Relaxed point defects in Li2CdGeSe4 (Pmn21)

Each is one defect in a periodic cell, named by the atoms that it adds and removes. Nearby atoms may have rearranged, and its site needn't be the most stable one. Unless it was free, the lattice is the bulk crystal's, which may come from another functional.

One Se vacancy (Cd6Ge6Li12Se23, charge +2), loosely relaxed in r2SCAN+rVV10:
47
Lattice="0 7.1323 -6.7128 8.1196 0 -6.7128 -8.1196 -7.1323 -6.7128" pbc="T T T"
Se 0.24 -0.869 -17.674
Ge -0.623 0.944 -16.662
Se -0.06 1.411 -14.508
Se -0.047 -5.762 -14.439
Se -2.139 -2.402 -14.312
Se 5.876 4.668 -14.305
Se 4.034 0.966 -14.231
Se 2.123 -2.393 -14.074
Se -4.019 0.963 -14.136
Li -2.14 -4.826 -13.538
Ge -4.056 -1.292 -13.482
Li 2.104 2.372 -13.516
Cd -0.063 -1.035 -13.387
Li -2.096 2.407 -13.427
Se -4.104 -1.523 -11.116
Se 4.155 5.698 -11.099
Se -2.074 -4.77 -10.959
Se 4.128 -1.396 -11.044
Se 1.98 2.374 -10.998
Se 6.226 2.416 -10.93
Se -1.787 2.499 -10.946
Se -0.131 -0.916 -10.752
Cd -4.34 -6.19 -10.088
Cd 4.123 1.058 -10.077
Ge 0.094 1.345 -10.089
Li 2.077 4.756 -10.115
Li 6.294 4.8 -10.149
Li -2.027 -2.424 -10.01
Li 1.999 -1.887 -9.99
Cd -3.298 0.638 -9.986
Li -6.115 -2.304 -9.829
Se 0.007 1.497 -7.743
Se 2.119 -2.378 -7.567
Se 2.181 4.702 -7.586
Se -2.166 -2.348 -7.527
Se 3.981 0.983 -7.436
Li -6.025 -4.84 -7.003
Cd -0.071 5.997 -6.981
Cd 0.002 -0.949 -6.758
Ge 4.036 -1.25 -6.743
Ge -4.055 -1.231 -6.673
Li -2.113 2.3 -6.713
Li 2.058 2.361 -6.648
Se 0.105 -0.955 -4.103
Se 1.829 2.523 -4.141
Li -1.894 -2.249 -3.358
Ge -0.022 1.268 -3.379

One Se vacancy (Cd6Ge6Li12Se23, charge -2), relaxed in r2SCAN+rVV10:
47
Lattice="0 7.1323 -6.7128 8.1196 0 -6.7128 -8.1196 -7.1323 -6.7128" pbc="T T T"
Se 0.044 -0.825 -17.473
Ge 0.175 1.632 -16.984
Se -0.004 1.477 -14.493
Se -0.005 -5.773 -14.4
Se 3.986 0.911 -14.353
Se -2.161 -2.342 -14.266
Se 5.985 4.687 -14.257
Se 2.156 -2.481 -14.169
Se -4.103 0.993 -14.159
Cd 0.029 -0.932 -13.499
Li -2.11 -4.752 -13.42
Ge -4.06 -1.23 -13.366
Li 2.082 2.224 -13.396
Li -2.047 2.284 -13.345
Se 4.101 -1.448 -11.078
Se 4.064 5.698 -11.096
Se -4.088 -1.144 -11.046
Se -2.093 -4.648 -10.947
Se 1.99 2.369 -10.873
Se 6.255 2.4 -10.918
Se 0.099 -1.093 -10.804
Se -1.839 2.298 -10.838
Cd -4.675 1.672 -10.476
Li 2.085 -2.677 -10.19
Cd -4.045 -6.099 -10.1
Li -6.107 -2.266 -10.064
Li -2.075 -2.261 -10.128
Cd 4.125 0.991 -10.129
Ge 0.064 1.181 -10.093
Li 2.011 4.763 -10.054
Li 6.218 4.885 -10.104
Se 0.033 1.33 -7.703
Se -2.172 -2.459 -7.558
Se 2.19 -2.479 -7.578
Se 4.062 0.935 -7.46
Se 2.19 4.712 -7.531
Cd -0.001 -1.132 -6.776
Li -2.153 2.211 -6.814
Ge 4.072 -1.305 -6.749
Ge -4.05 -1.239 -6.744
Li 2.079 2.304 -6.693
Cd 0.021 6.032 -6.635
Li -6.028 -4.842 -6.476
Se 1.892 2.4 -4.17
Se 0.027 -1.006 -4.082
Li -1.935 -2.438 -3.387
Ge 0.02 1.24 -3.349

One Se vacancy (Cd6Ge6Li12Se23, charge +1, atomic moments summing to 0.6 μB), loosely relaxed in r2SCAN+rVV10:
47
Lattice="0 7.1323 -6.7128 8.1196 0 -6.7128 -8.1196 -7.1323 -6.7128" pbc="T T T"
Se 0.408 -0.751 -17.679
Ge -1.072 0.643 -16.485
Se -0.074 -5.828 -14.461
Se -0.002 1.5 -14.542
Se -2.069 -2.329 -14.332
Se 5.917 4.68 -14.292
Se 4.059 0.941 -14.207
Se -4.038 1.007 -14.154
Se 2.087 -2.379 -14.065
Li -2.121 -4.774 -13.533
Ge -4.025 -1.262 -13.529
Li 2.103 2.342 -13.504
Cd -0.037 -0.849 -13.379
Li -2.027 2.321 -13.39
Se -4.111 -1.534 -11.158
Se 4.205 5.75 -11.097
Se -2.026 -4.727 -11.017
Se 4.096 -1.396 -11.029
Se 1.947 2.398 -10.978
Se 6.203 2.418 -10.918
Se -1.831 2.485 -10.898
Se -0.137 -0.918 -10.728
Cd -4.237 -6.04 -10.171
Li 2.103 4.813 -10.153
Li 6.451 4.863 -10.239
Cd 4.085 1.07 -10.081
Ge 0.07 1.339 -10.067
Li -2.048 -2.463 -10.016
Li 1.968 -1.985 -9.995
Cd -3.368 0.61 -9.99
Li -6.16 -2.336 -9.856
Se 0.019 1.469 -7.716
Se 2.221 4.709 -7.64
Se -2.184 -2.412 -7.512
Se 2.16 -2.388 -7.548
Se 4.002 0.996 -7.446
Li -6.088 -4.849 -6.991
Cd -0.009 -1.005 -6.789
Cd -0.017 5.958 -6.829
Ge -4.064 -1.268 -6.667
Ge 4.073 -1.235 -6.739
Li -2.101 2.31 -6.705
Li 2.077 2.379 -6.667
Se 1.783 2.499 -4.169
Se 0.078 -0.989 -4.134
Ge -0.048 1.231 -3.387
Li -1.92 -2.25 -3.344

One Se vacancy (Cd6Ge6Li12Se23, charge -1, atomic moments summing to 0.5 μB), relaxed in r2SCAN+rVV10:
47
Lattice="0 7.1323 -6.7128 8.1196 0 -6.7128 -8.1196 -7.1323 -6.7128" pbc="T T T"
Se 0.057 -0.919 -17.457
Ge 0.371 1.483 -16.977
Se 0.031 1.476 -14.522
Se -0.027 -5.789 -14.418
Se -2.173 -2.349 -14.27
Se 5.964 4.706 -14.255
Se 2.132 -2.455 -14.185
Se -4.092 1.011 -14.15
Se 3.991 0.954 -14.24
Cd -0.004 -0.922 -13.529
Li -2.103 -4.76 -13.423
Ge -4.073 -1.228 -13.415
Li -2.037 2.295 -13.431
Li 2.042 2.271 -13.361
Se 4.067 -1.44 -11.081
Se -4.089 -1.282 -11.068
Se 4.063 5.729 -11.089
Se -1.849 -4.716 -10.951
Se -1.89 2.371 -10.899
Se 1.919 2.38 -10.859
Se 6.26 2.402 -10.9
Se -0.002 -1.023 -10.834
Cd -4.407 1.315 -10.278
Cd -3.928 -6.054 -10.126
Li -6.131 -2.352 -10.07
Li 1.993 -2.374 -10.092
Li -2.042 -2.343 -10.136
Cd 4.102 1.02 -10.122
Ge -0.008 1.219 -10.087
Li 2.003 4.794 -10.073
Li 6.184 4.862 -10.095
Se -0.024 1.352 -7.715
Se 2.18 -2.458 -7.557
Se -2.201 -2.436 -7.578
Se 2.176 4.726 -7.558
Se 4.041 0.966 -7.454
Cd -0.022 -1.111 -6.777
Ge -4.076 -1.252 -6.743
Ge 4.067 -1.27 -6.735
Li -2.134 2.277 -6.735
Li 2.045 2.317 -6.716
Li -6.078 -4.847 -6.631
Cd 0.011 6.03 -6.636
Se 1.924 2.359 -4.18
Se 0.004 -1.019 -4.098
Li -1.967 -2.374 -3.36
Ge 0.032 1.219 -3.359

One Li vacancy (Cd6Ge6Li11Se24, charge -1), relaxed in r2SCAN+rVV10:
47
Lattice="0 7.1323 -6.7128 8.1196 0 -6.7128 -8.1196 -7.1323 -6.7128" pbc="T T T"
Se -0.001 -0.993 -17.499
Ge 0.002 1.255 -16.761
Se -0.007 -5.747 -14.46
Se 0.176 1.507 -14.444
Se 2.177 -2.407 -14.264
Se 5.962 4.743 -14.266
Se -2.116 -2.343 -14.242
Se -4.028 1.019 -14.159
Se 3.87 1.008 -14.076
Li -2.084 -4.784 -13.455
Cd 0.068 -0.923 -13.464
Ge -4.034 -1.219 -13.435
Li -1.975 2.3 -13.435
Se -4.056 -1.371 -11.076
Se 4.072 -1.411 -11.083
Se 1.806 2.367 -11.05
Se 4.071 5.76 -11.103
Se 1.873 -4.741 -10.956
Se -1.898 -4.734 -10.924
Se -1.927 2.364 -10.891
Se 6.207 2.381 -10.929
Se 0.014 -1.012 -10.79
Cd 3.958 1.071 -10.186
Cd -4.062 -6.072 -10.118
Li -6.122 -2.327 -10.067
Li -1.982 -2.334 -10.07
Ge 0.004 1.241 -10.082
Li 2.015 4.729 -10.124
Li 6.129 4.791 -10.076
Li 2.01 -2.36 -10.023
Cd -4.099 1.071 -9.999
Se -0.04 1.372 -7.714
Se 2.197 4.757 -7.566
Se 2.221 -2.523 -7.49
Se -2.155 -2.407 -7.546
Se 4.035 1.007 -7.491
Ge 4.034 -1.239 -6.767
Cd 0.076 -1.111 -6.805
Li -2.174 2.291 -6.769
Li -6.048 -4.799 -6.744
Ge -4.051 -1.222 -6.739
Li 2.038 2.336 -6.739
Cd -0.001 6.079 -6.736
Se 1.864 2.401 -4.206
Se 0.022 -1.015 -4.111
Li -1.976 -2.35 -3.375
Ge -0.021 1.219 -3.394

One Cd vacancy (Cd5Ge6Li12Se24, charge -2), relaxed in r2SCAN+rVV10:
47
Lattice="0 7.1323 -6.7128 8.1196 0 -6.7128 -8.1196 -7.1323 -6.7128" pbc="T T T"
Se 0.03 -0.986 -17.526
Ge 0.009 1.255 -16.806
Se -0.027 1.429 -14.453
Se 0.022 -5.731 -14.449
Se -2.175 -2.386 -14.261
Se 2.11 -2.362 -14.254
Se 6.005 4.713 -14.292
Se -4.077 0.989 -14.187
Se 4.013 0.996 -14.107
Li -2.058 -4.812 -13.457
Ge -4.084 -1.244 -13.45
Cd -0.02 -1.003 -13.433
Li -2.116 2.397 -13.433
Li 2.054 2.413 -13.422
Se -4.042 -1.362 -11.084
Se 4.038 -1.409 -11.071
Se 4.108 5.729 -11.1
Se -1.882 -4.717 -10.926
Se 1.898 -4.717 -10.905
Se -1.875 2.408 -10.893
Se 1.864 2.402 -10.873
Se 6.231 2.422 -10.893
Se -0.002 -0.993 -10.823
Cd -4.081 -6.078 -10.173
Li 1.932 4.874 -10.16
Li -6.096 -2.322 -10.05
Cd 4.051 1.055 -10.115
Li 6.156 4.804 -10.073
Li -1.976 -2.305 -9.988
Li 1.982 -2.304 -9.97
Cd -4.019 1.096 -10.044
Ge -0.005 1.228 -9.969
Se -0.018 1.059 -7.689
Se 2.171 4.703 -7.574
Se -2.179 -2.389 -7.515
Se 2.131 -2.357 -7.489
Se 4.089 0.973 -7.438
Ge 4.041 -1.312 -6.781
Li -1.968 2.25 -6.753
Li 1.959 2.208 -6.766
Cd 0.004 6.081 -6.791
Li -6.052 -4.763 -6.729
Ge -4.034 -1.286 -6.74
Se 0.023 -0.916 -4.315
Se 1.877 2.443 -4.198
Li -1.889 -2.251 -3.433
Ge 0.002 1.18 -3.408

One Cd vacancy (Cd5Ge6Li12Se24, charge -1, atomic moments summing to 0.6 μB), relaxed in r2SCAN+rVV10:
47
Lattice="0 7.1323 -6.7128 8.1196 0 -6.7128 -8.1196 -7.1323 -6.7128" pbc="T T T"
Se 0.008 -0.958 -17.513
Ge -0.025 1.28 -16.802
Se 0.002 -5.671 -14.451
Se -0.015 1.398 -14.443
Se -2.161 -2.413 -14.252
Se 6.077 4.738 -14.272
Se -4.032 1.026 -14.21
Se 3.934 1.15 -14.085
Cd 0.077 -1.094 -13.586
Li -2.031 2.519 -13.467
Li -2.111 -4.833 -13.42
Ge -4.034 -1.203 -13.441
Li 1.954 2.386 -13.193
Se 4.09 -1.417 -11.108
Se -4.027 -1.287 -11.076
Se 4.071 5.663 -11.078
Se 1.827 -4.671 -10.954
Se 0.043 -1.09 -10.951
Se -1.952 -4.72 -10.88
Se -1.905 2.391 -10.891
Se 6.197 2.424 -10.888
Se 1.805 2.347 -10.634
Cd -4.149 -6.128 -10.193
Li -6.086 -2.298 -10.141
Li -1.966 -2.296 -10.085
Cd 4.091 1.009 -10.057
Li 6.148 4.809 -10.056
Li 1.89 4.888 -10.109
Li 2.026 -2.312 -9.98
Ge -0.107 1.075 -10.04
Cd -4.126 1.17 -10.048
Se -0.241 0.698 -7.708
Se -5.787 -2.377 -7.63
Se -1.91 -1.948 -7.554
Se 2.219 -2.514 -7.518
Se 2.204 4.736 -7.537
Se 4.035 0.902 -7.396
Li -6.027 -4.775 -6.761
Li 1.873 2.075 -6.769
Cd 0.057 6.148 -6.775
Ge 4.062 -1.384 -6.749
Ge -3.976 -1.105 -6.748
Li -2.003 2.284 -6.738
Se 0.023 -0.898 -4.318
Se 1.839 2.443 -4.232
Li -1.853 -2.256 -3.408
Ge -0.024 1.198 -3.401

One Ge vacancy (Cd6Ge5Li12Se24, charge -4), loosely relaxed in r2SCAN+rVV10:
47
Lattice="0 7.1323 -6.7128 8.1196 0 -6.7128 -8.1196 -7.1323 -6.7128" pbc="T T T"
Se 0.058 -1.033 -17.351
Se -0.047 1.675 -14.463
Se -0.023 -5.853 -14.442
Se -2.125 -2.284 -14.306
Se 2.108 -2.251 -14.344
Se 5.995 4.747 -14.28
Se -4.104 0.997 -14.194
Se 4.027 1.028 -14.189
Cd -0.016 -0.649 -13.569
Li -2.076 -4.683 -13.419
Ge -4.034 -1.219 -13.432
Li -2.049 2.231 -13.288
Li 1.958 2.262 -13.337
Se -4.035 -1.309 -11.075
Se 4.091 -1.345 -11.109
Se 4.098 5.68 -11.076
Se -1.848 -4.673 -11.046
Se 1.743 -4.594 -11.04
Se 6.245 2.333 -10.929
Se 0.035 -1.011 -10.816
Se -1.963 2.346 -10.77
Se 1.875 2.429 -10.812
Cd -3.701 -6.045 -10.15
Li -2.016 -2.452 -10.162
Li -6.156 -2.427 -10.243
Li 2.064 -2.407 -10.161
Cd -4.468 1.178 -10.22
Li 6.273 4.774 -10.164
Cd 4.061 1.062 -10.105
Ge -0.033 1.199 -10.066
Li 2.016 4.835 -10.039
Se 0.019 1.293 -7.678
Se -2.233 -2.482 -7.552
Se 2.229 -2.461 -7.563
Se 2.194 4.717 -7.541
Se 4.06 0.971 -7.449
Ge -4.094 -1.215 -6.784
Cd -0.019 -1.223 -6.804
Li -2.079 2.322 -6.766
Li -6.067 -4.67 -6.709
Ge 4.087 -1.276 -6.716
Li 2.08 2.322 -6.676
Cd 0.043 6.022 -6.402
Se 1.966 2.211 -4.171
Se -0.009 -1.084 -4.12
Li -2.01 -2.375 -3.377
Ge 0.029 1.167 -3.352

One Ge vacancy (Cd6Ge5Li12Se24, charge -3, atomic moments summing to 0.6 μB), loosely relaxed in r2SCAN+rVV10:
47
Lattice="0 7.1323 -6.7128 8.1196 0 -6.7128 -8.1196 -7.1323 -6.7128" pbc="T T T"
Se 0.142 -0.911 -17.402
Se -0.025 -5.865 -14.463
Se -0.071 1.652 -14.546
Se -2.109 -2.307 -14.308
Se 2.089 -2.302 -14.299
Se 6.002 4.743 -14.267
Se -4.071 0.999 -14.181
Se 3.99 1.012 -14.169
Cd -0.024 -0.657 -13.582
Ge -4.022 -1.233 -13.451
Li -2.04 -4.716 -13.421
Li -2.022 2.249 -13.29
Li 1.908 2.255 -13.343
Se 1.672 -4.692 -11.078
Se 4.022 -1.4 -11.088
Se -4.025 -1.347 -11.09
Se 4.128 5.718 -11.067
Se -1.763 -4.613 -11.016
Se 6.247 2.355 -10.918
Se 0.003 -0.99 -10.833
Se -1.987 2.358 -10.773
Se 1.859 2.413 -10.816
Li -6.144 -2.404 -10.206
Cd -4.437 1.122 -10.19
Li 6.331 4.851 -10.161
Cd -3.678 -6.017 -10.144
Li -1.991 -2.384 -10.104
Li 1.947 -2.448 -10.102
Cd 4.062 1.04 -10.105
Ge -0.049 1.207 -10.052
Li 2.036 4.835 -10.058
Se -0.003 1.305 -7.674
Se 2.214 4.71 -7.562
Se -2.236 -2.472 -7.53
Se 2.228 -2.46 -7.535
Se 4.068 0.978 -7.441
Li -6.097 -4.753 -6.797
Ge -4.115 -1.235 -6.763
Cd -0.018 -1.199 -6.795
Li -2.102 2.319 -6.755
Ge 4.102 -1.267 -6.709
Li 2.07 2.319 -6.686
Cd 0.07 6.007 -6.461
Se 1.972 2.251 -4.167
Se -0.003 -1.074 -4.12
Li -2.017 -2.35 -3.367
Ge 0.036 1.175 -3.372

One interstitial Se atom (Cd6Ge6Li12Se25, charge -2), loosely relaxed in r2SCAN+rVV10:
49
Lattice="0 7.1323 -6.7128 8.1196 0 -6.7128 -8.1196 -7.1323 -6.7128" pbc="T T T"
Se -0.248 -1.089 -17.434
Ge -0.358 1.155 -16.63
Se 0.077 -5.696 -14.387
Se 5.989 4.756 -14.424
Se 2.172 -2.188 -14.306
Se 4.027 1.19 -14.302
Se -0.281 1.352 -14.262
Se -4.134 0.835 -14.187
Se -2.187 -2.531 -14.119
Li 1.942 2.317 -13.462
Ge -4.101 -1.331 -13.372
Cd -0.033 -1.06 -13.283
Li -2.297 2.496 -13.276
Li -2.012 -4.901 -13.212
Se 3.995 5.581 -11.168
Se 4.173 -0.777 -11.1
Se -4.073 -1.398 -11.016
Se 6.447 2.595 -11.023
Se 2.015 2.522 -10.894
Se 1.431 -4.892 -10.81
Se -1.541 2.109 -10.809
Se -2.232 -4.765 -10.726
Se 0.349 -1.202 -10.677
Li 2.475 -2.526 -10.274
Cd -4.159 1.145 -10.256
Cd -4.224 -6.321 -10.076
Li -6.22 -2.256 -10.096
Li -1.891 -2.265 -10.096
Cd 4.264 1.553 -10.056
Ge 0.339 1.086 -10.006
Li 1.911 4.83 -9.958
Li 5.986 4.765 -9.899
Se 2.196 -2.417 -7.683
Se -2.151 -2.212 -7.582
Se 0.215 1.339 -7.634
Se 4.148 0.98 -7.407
Se 2.101 4.654 -7.438
Li -1.971 2.331 -6.907
Ge 4.082 -1.309 -6.823
Cd 0.078 -1.086 -6.682
Ge -4.042 -1.012 -6.734
Cd -0.058 6.118 -6.666
Li -5.924 -4.593 -6.563
Li 2.191 2.282 -6.584
Se -4.068 -3.833 -5.024
Se 1.913 2.382 -4.104
Se -0.073 -1.01 -4.016
Li -2.251 -2.556 -3.669
Ge 0.006 1.248 -3.331

One interstitial Se atom (Cd6Ge6Li12Se25, charge -1, atomic moments summing to 0.6 μB), relaxed in r2SCAN+rVV10:
49
Lattice="0 7.1323 -6.7128 8.1196 0 -6.7128 -8.1196 -7.1323 -6.7128" pbc="T T T"
Se -0.221 -1.153 -17.45
Ge -0.286 1.081 -16.661
Se 0.079 -5.698 -14.381
Se 2.163 -2.146 -14.381
Se 5.975 4.753 -14.361
Se 4.034 1.266 -14.274
Se -0.277 1.372 -14.307
Se -2.186 -2.479 -14.138
Se -4.138 0.924 -14.113
Li 1.909 2.315 -13.461
Ge -4.084 -1.282 -13.366
Li -2.011 -4.871 -13.269
Cd -0.034 -1.034 -13.325
Li -2.287 2.577 -13.315
Se 4.164 -0.904 -11.212
Se 3.996 5.611 -11.093
Se -4.051 -1.385 -11.015
Se 6.356 2.474 -10.976
Se 1.998 2.433 -10.904
Se 1.528 -4.945 -10.824
Se -2.125 -4.804 -10.781
Se -1.594 2.117 -10.849
Se 0.307 -1.221 -10.715
Li -6.193 -2.301 -10.164
Li -1.894 -2.325 -10.153
Cd -4.112 1.142 -10.206
Li 2.35 -2.539 -10.149
Cd -4.177 -6.25 -10.029
Ge 0.277 1.045 -10.027
Cd 4.194 1.425 -9.954
Li 1.924 4.768 -9.973
Li 5.995 4.713 -9.919
Se -2.145 -2.176 -7.651
Se 0.18 1.352 -7.67
Se 2.177 -2.411 -7.608
Se 2.133 4.692 -7.454
Se 4.127 0.963 -7.352
Ge -4.046 -0.974 -6.875
Li -1.955 2.346 -6.841
Ge 4.072 -1.32 -6.742
Cd 0.056 -1.051 -6.663
Cd -0.038 6.117 -6.675
Li -5.958 -4.515 -6.593
Li 2.162 2.307 -6.613
Se -4.073 -3.621 -4.971
Se 1.898 2.353 -4.128
Se -0.052 -1.037 -4.003
Li -2.128 -2.53 -3.546
Ge 0.006 1.22 -3.313

One interstitial Cd atom (Cd7Ge6Li12Se24, charge +2), loosely relaxed in r2SCAN+rVV10:
49
Lattice="0 7.1323 -6.7128 8.1196 0 -6.7128 -8.1196 -7.1323 -6.7128" pbc="T T T"
Se 0.043 -0.795 -17.662
Ge -0.106 1.373 -16.65
Se -0.065 -5.833 -14.406
Se -2.094 -2.473 -14.286
Se 2.092 -2.258 -14.253
Se -0.16 1.423 -14.324
Se 5.774 4.574 -14.331
Se -4.062 0.895 -14.211
Se 3.986 1.06 -14.036
Ge -3.987 -1.386 -13.491
Li 1.952 2.356 -13.391
Li -2.09 -4.823 -13.323
Cd -0.052 -1.01 -13.324
Li -2.211 2.421 -13.348
Cd -6.188 0.649 -12.522
Se -4.146 -1.233 -11.124
Se 4.116 5.638 -11.071
Se 4.045 -1.392 -11.05
Se 1.863 2.377 -10.881
Se -1.878 2.474 -10.879
Se -1.967 -4.617 -10.827
Se 6.205 2.374 -10.83
Se 1.832 -4.586 -10.716
Se -0.118 -0.967 -10.702
Cd -4.041 -6.164 -10.277
Li -6.182 -2.191 -10.059
Li 6.262 4.799 -10.128
Li -2.133 -2.227 -9.981
Li 1.953 -2.111 -10.019
Cd 3.999 1.033 -10.043
Ge -0.024 1.278 -10.023
Li 2.043 4.739 -10.046
Cd -3.961 1.216 -9.919
Li -6.015 -4.627 -8.186
Se -0.024 1.436 -7.668
Se -2.249 -2.363 -7.508
Se 2.086 -2.392 -7.528
Se 2.181 4.636 -7.516
Se 4.068 0.957 -7.374
Cd -0.199 5.826 -7.016
Cd -0.068 -1.03 -6.762
Ge 3.986 -1.287 -6.712
Ge -4.107 -1.19 -6.679
Li 2.071 2.249 -6.628
Li -2.091 2.264 -6.617
Se 0.069 -1.032 -4.077
Se 1.87 2.441 -4.063
Li -1.98 -2.272 -3.396
Ge -0.041 1.181 -3.392

One interstitial Cd atom (Cd7Ge6Li12Se24, charge +1, atomic moments summing to 0.6 μB), relaxed in r2SCAN+rVV10:
49
Lattice="0 7.1323 -6.7128 8.1196 0 -6.7128 -8.1196 -7.1323 -6.7128" pbc="T T T"
Se -0.024 -0.825 -17.633
Ge -0.117 1.362 -16.681
Se -0.004 -5.837 -14.393
Se -1.885 -2.617 -14.377
Se -0.143 1.443 -14.344
Se 5.747 4.609 -14.329
Se 2.105 -2.224 -14.23
Se -4.025 0.996 -14.247
Se 3.998 1.088 -13.981
Ge -3.858 -1.423 -13.564
Cd -0.072 -1.001 -13.351
Li -2.199 2.44 -13.35
Li 1.947 2.37 -13.387
Li -2.053 -4.871 -13.34
Cd -6.064 0.458 -12.518
Se -4.186 -1.19 -11.067
Se 4.071 5.658 -11.064
Se 4.039 -1.404 -11.03
Se -1.972 -4.607 -10.851
Se 6.185 2.34 -10.857
Se 1.854 2.379 -10.88
Se -1.903 2.477 -10.862
Se 1.824 -4.65 -10.791
Se -0.127 -0.961 -10.713
Cd -4.052 -6.134 -10.233
Li 1.93 -2.182 -10.06
Li 6.232 4.761 -10.144
Li -6.204 -2.164 -10.025
Li -2.172 -2.206 -9.995
Cd 3.99 1.027 -10.034
Ge -0.04 1.282 -10.028
Li 2.004 4.736 -10.002
Cd -3.982 1.19 -9.87
Li -5.957 -4.603 -8.153
Se -0.024 1.429 -7.673
Se 2.065 -2.39 -7.546
Se -2.238 -2.344 -7.508
Se 2.106 4.665 -7.513
Se 4.036 0.979 -7.365
Cd -0.215 5.839 -6.979
Cd -0.074 -1.022 -6.752
Ge 3.953 -1.271 -6.704
Ge -4.095 -1.178 -6.663
Li -2.074 2.299 -6.638
Li 2.044 2.321 -6.635
Se 0.061 -1.018 -4.08
Se 1.846 2.462 -4.067
Li -1.975 -2.267 -3.385
Ge -0.045 1.193 -3.367

One interstitial Ge atom (Cd6Ge7Li12Se24, charge +4), relaxed in r2SCAN+rVV10:
49
Lattice="0 7.1323 -6.7128 8.1196 0 -6.7128 -8.1196 -7.1323 -6.7128" pbc="T T T"
Se -0.207 -0.976 -17.492
Ge -0.424 1.335 -16.947
Ge 2.086 0.08 -16.14
Se 0.182 1.184 -14.607
Se -0.036 -5.636 -14.507
Se 5.908 4.821 -14.419
Se 2.042 -2.243 -14.317
Se -2.343 -2.435 -14.056
Se -3.942 1.074 -14.14
Li -2.186 -4.915 -13.529
Li -1.934 2.418 -13.471
Ge -4.207 -1.135 -13.447
Li 2.055 2.498 -13.393
Cd -0.236 -1.112 -13.278
Se 3.913 -1.517 -11.138
Se 6.236 2.217 -11.051
Se 4.335 5.736 -11.134
Se -2.211 -4.617 -11.001
Se -4.274 -1.273 -10.976
Se -1.543 2.622 -11.032
Se 1.724 -5.021 -10.916
Se 2.243 2.447 -10.92
Se -0.13 -0.827 -10.679
Cd -4.233 -6.197 -10.072
Li -6.308 -2.612 -10.125
Li 1.835 -2.457 -10.07
Cd 4.205 0.868 -10.062
Ge 0.315 1.484 -10.102
Li -2.113 -2.395 -9.983
Cd -2.618 0.547 -9.993
Li 2.212 4.838 -10.028
Li 6.097 4.424 -9.872
Se -4.211 0.883 -7.805
Se -0.058 1.528 -7.775
Se 2.148 -2.356 -7.569
Se -2.106 -2.304 -7.534
Se 3.92 1.009 -7.471
Se 2.046 4.865 -7.501
Li -6.029 -4.814 -6.837
Ge 4.055 -1.209 -6.783
Li 2.011 2.438 -6.762
Li -2.107 2.536 -6.81
Cd -0.146 6.192 -6.825
Ge -4.057 -1.31 -6.732
Cd 0.114 -0.88 -6.714
Se 1.863 2.289 -4.288
Se 0.149 -1.088 -4.083
Li -1.993 -2.172 -3.475
Ge 0.006 1.141 -3.425

One interstitial Ge atom (Cd6Ge7Li12Se24, charge +2), relaxed in r2SCAN+rVV10:
49
Lattice="0 7.1323 -6.7128 8.1196 0 -6.7128 -8.1196 -7.1323 -6.7128" pbc="T T T"
Se 0.062 -0.983 -17.558
Ge -0.03 1.235 -16.798
Ge 4.099 3.583 -15.854
Se -0.043 -5.743 -14.473
Se -0.053 1.427 -14.454
Se -2.144 -2.445 -14.362
Se 5.937 4.787 -14.362
Se 2.12 -2.391 -14.2
Se -4.123 0.916 -14.163
Se 4.043 1.007 -14.191
Ge -4.041 -1.336 -13.53
Cd -0.086 -1.014 -13.507
Li 2.01 2.304 -13.452
Li -2.074 -4.79 -13.43
Li -2.165 2.267 -13.437
Se -4.065 -1.641 -11.173
Se 4.149 5.735 -11.114
Se 4.053 -1.38 -11.013
Se 1.859 2.397 -10.963
Se 6.237 2.35 -10.954
Se 1.928 -4.774 -10.883
Se -1.873 -4.71 -10.93
Se -1.98 2.417 -10.877
Se -0.169 -0.917 -10.84
Li 1.787 -2.227 -10.257
Cd -4.089 0.725 -10.226
Li 6.225 4.755 -10.162
Cd -4.043 -6.064 -10.121
Cd 4.049 1.151 -10.054
Ge -0.018 1.285 -10.081
Li 2.103 4.763 -10.132
Li -2 -2.377 -10.016
Li -6.144 -2.331 -10
Se -0.001 1.457 -7.742
Se 2.181 -2.354 -7.611
Se 2.201 4.634 -7.646
Se -2.199 -2.438 -7.51
Se 4.026 1.051 -7.425
Cd -0.126 -0.954 -6.79
Cd 0.258 6.154 -6.762
Li -6.078 -4.825 -6.73
Ge -4.092 -1.286 -6.729
Ge 4.06 -1.155 -6.713
Li -2.065 2.336 -6.718
Li 2.043 2.332 -6.643
Se 0.206 -0.955 -4.174
Se 1.908 2.459 -4.162
Li -1.773 -2.167 -3.55
Ge 0.044 1.259 -3.4

One interstitial Ge atom (Cd6Ge7Li12Se24, charge +3, atomic moments summing to 0.7 μB), relaxed in r2SCAN+rVV10:
49
Lattice="0 7.1323 -6.7128 8.1196 0 -6.7128 -8.1196 -7.1323 -6.7128" pbc="T T T"
Se -0.148 -0.969 -17.523
Ge -0.353 1.333 -16.96
Ge 2.134 0.116 -16.096
Se 0.125 1.285 -14.588
Se -0.013 -5.675 -14.493
Se 5.908 4.791 -14.343
Se -2.285 -2.429 -14.157
Se 2.064 -2.288 -14.243
Se -3.965 1.042 -14.134
Li -2.14 -4.876 -13.519
Ge -4.162 -1.185 -13.465
Li -1.951 2.388 -13.478
Li 2.092 2.493 -13.448
Cd -0.211 -1.061 -13.337
Se 3.946 -1.454 -11.098
Se 4.162 5.688 -11.123
Se -2.191 -4.664 -10.995
Se -4.246 -1.367 -11.022
Se 6.24 2.321 -11.002
Se 2.173 2.433 -10.951
Se -1.596 2.603 -11.019
Se 1.781 -4.952 -10.91
Se -0.151 -0.846 -10.714
Cd -4.223 -6.219 -10.069
Li -6.294 -2.603 -10.054
Li 1.847 -2.422 -10.119
Cd 4.2 0.953 -10.057
Ge 0.265 1.445 -10.109
Li 2.073 4.82 -10.071
Li -2.098 -2.416 -10.022
Cd -2.723 0.529 -10.033
Li 6.1 4.607 -9.969
Se -0.026 1.51 -7.773
Se -4.103 0.92 -7.703
Se 2.144 -2.338 -7.614
Se -2.133 -2.337 -7.55
Se 3.968 1.015 -7.452
Se 2.088 4.811 -7.539
Li -6.024 -4.836 -6.792
Ge 4.036 -1.211 -6.762
Li -2.098 2.471 -6.783
Cd -0.094 6.148 -6.828
Ge -4.049 -1.295 -6.699
Cd 0.075 -0.923 -6.743
Li 2.036 2.408 -6.748
Se 1.866 2.301 -4.268
Se 0.039 -1.054 -4.102
Li -2.026 -2.211 -3.393
Ge -0.012 1.176 -3.419
